Relaxed structures from a DFT study of Pt(CH2) adsorbed on Pt(111)

They can include metastable forms and reference structures, such as a clean host or a free molecule. Learned potentials proposed many of the starting structures, and made any amorphous part.

A slab (CH2Pt77), relaxed in rev-vdW-DF2 with the first 38 atoms held:
80
Lattice="12.1874 0 0 -6.0937 10.5546 0 0 0 22.5" pbc="T T F"
Pt 0 0 6
Pt 4.811 0.555 6
Pt 9.622 1.111 6
Pt 2.245 1.667 6
Pt 7.056 2.222 6
Pt -0.321 2.777 6
Pt 4.49 3.333 6
Pt 9.301 3.889 6
Pt 1.924 4.444 6
Pt 6.735 5 6
Pt -0.641 5.555 6
Pt 4.169 6.111 6
Pt -3.207 6.666 6
Pt 1.604 7.222 6
Pt 6.414 7.777 6
Pt -0.962 8.333 6
Pt 3.849 8.888 6
Pt -3.528 9.444 6
Pt 1.283 9.999 6
Pt 3.207 0.37 8.283
Pt 8.018 0.926 8.283
Pt 0.641 1.481 8.283
Pt 5.452 2.037 8.283
Pt 10.263 2.592 8.283
Pt 2.886 3.148 8.283
Pt 7.697 3.703 8.283
Pt 0.321 4.259 8.283
Pt 5.132 4.814 8.283
Pt -2.245 5.37 8.283
Pt 2.566 5.925 8.283
Pt 7.377 6.481 8.283
Pt 0 7.036 8.283
Pt 4.811 7.592 8.283
Pt -2.566 8.147 8.283
Pt 2.245 8.703 8.283
Pt -5.132 9.258 8.283
Pt -0.321 9.814 8.283
Pt 4.49 10.369 8.283
Pt 1.607 0.185 10.531
Pt 6.413 0.727 10.546
Pt 11.219 1.285 10.549
Pt 3.848 1.858 10.533
Pt 8.662 2.391 10.549
Pt 1.278 2.968 10.536
Pt 6.093 3.517 10.533
Pt -1.278 4.069 10.538
Pt 3.524 4.634 10.539
Pt 8.344 5.176 10.538
Pt 5.777 6.295 10.535
Pt -1.592 6.845 10.538
Pt -4.156 7.96 10.531
Pt 5.453 9.06 10.546
Pt -1.915 9.627 10.536
Pt 0.973 5.758 10.582
Pt 3.188 7.403 10.586
Pt 0.662 8.496 10.585
Pt 2.885 10.17 10.567
Pt 0.054 0.026 12.839
Pt 4.754 0.596 12.838
Pt 2.246 1.679 12.833
Pt 7.043 2.28 12.837
Pt -0.323 2.771 12.839
Pt 4.489 3.35 12.839
Pt 9.309 3.884 12.835
Pt 1.927 4.416 12.843
Pt 6.754 5.001 12.836
Pt -0.658 5.533 12.842
Pt 4.205 6.096 12.82
Pt -3.19 6.663 12.831
Pt 6.495 7.755 12.837
Pt -0.981 8.34 12.818
Pt 4.025 8.881 12.811
Pt -3.517 9.452 12.836
Pt 1.168 10.121 12.813
Pt 9.622 1.105 12.871
Pt 1.571 7.124 13.056
Pt 2.464 9.196 14.819
C 1.686 7.4 15.057
H 2.396 6.713 15.547
H 0.697 7.444 15.543

A slab (CH2Pt77), relaxed in rev-vdW-DF2 with the first 38 atoms held:
80
Lattice="12.1874 0 0 -6.0937 10.5546 0 0 0 22.5" pbc="T T F"
Pt 0 0 6
Pt 4.811 0.555 6
Pt 9.622 1.111 6
Pt 2.245 1.667 6
Pt 7.056 2.222 6
Pt -0.321 2.777 6
Pt 4.49 3.333 6
Pt 9.301 3.889 6
Pt 1.924 4.444 6
Pt 6.735 5 6
Pt -0.641 5.555 6
Pt 4.169 6.111 6
Pt -3.207 6.666 6
Pt 1.604 7.222 6
Pt 6.414 7.777 6
Pt -0.962 8.333 6
Pt 3.849 8.888 6
Pt -3.528 9.444 6
Pt 1.283 9.999 6
Pt 3.207 0.37 8.283
Pt 8.018 0.926 8.283
Pt 0.641 1.481 8.283
Pt 5.452 2.037 8.283
Pt 10.263 2.592 8.283
Pt 2.886 3.148 8.283
Pt 7.697 3.703 8.283
Pt 0.321 4.259 8.283
Pt 5.132 4.814 8.283
Pt -2.245 5.37 8.283
Pt 2.566 5.925 8.283
Pt 7.377 6.481 8.283
Pt 0 7.036 8.283
Pt 4.811 7.592 8.283
Pt -2.566 8.147 8.283
Pt 2.245 8.703 8.283
Pt -5.132 9.258 8.283
Pt -0.321 9.814 8.283
Pt 4.49 10.369 8.283
Pt 1.598 0.18 10.55
Pt 11.232 1.29 10.546
Pt 3.854 1.834 10.54
Pt 8.672 2.41 10.548
Pt 1.284 2.955 10.537
Pt 6.095 3.508 10.53
Pt -1.279 4.079 10.542
Pt 3.526 4.615 10.532
Pt 8.338 5.191 10.533
Pt 0.967 5.743 10.531
Pt 5.773 6.291 10.541
Pt -1.595 6.863 10.539
Pt 3.222 7.407 10.549
Pt -4.167 7.964 10.538
Pt 5.458 9.079 10.546
Pt -1.923 9.629 10.546
Pt 6.431 0.721 10.582
Pt 0.655 8.539 10.579
Pt 2.879 10.184 10.589
Pt 4.798 0.565 12.849
Pt 9.597 1.26 12.804
Pt 2.232 1.663 12.841
Pt 7.032 2.255 12.828
Pt -0.303 2.807 12.834
Pt 4.484 3.32 12.832
Pt 9.295 3.964 12.837
Pt 1.921 4.431 12.834
Pt 6.735 5.007 12.837
Pt -0.638 5.578 12.833
Pt 4.174 6.044 12.833
Pt -3.204 6.688 12.836
Pt 1.59 7.192 12.825
Pt 6.44 7.764 12.833
Pt -0.968 8.342 12.846
Pt 3.86 8.748 12.807
Pt -3.536 9.453 12.844
Pt 12.17 0.003 12.883
Pt 1.26 10.002 13.04
Pt 3.816 10.299 14.845
C 1.842 10.066 14.997
H 7.498 0.39 15.501
H 1.619 9.108 15.494
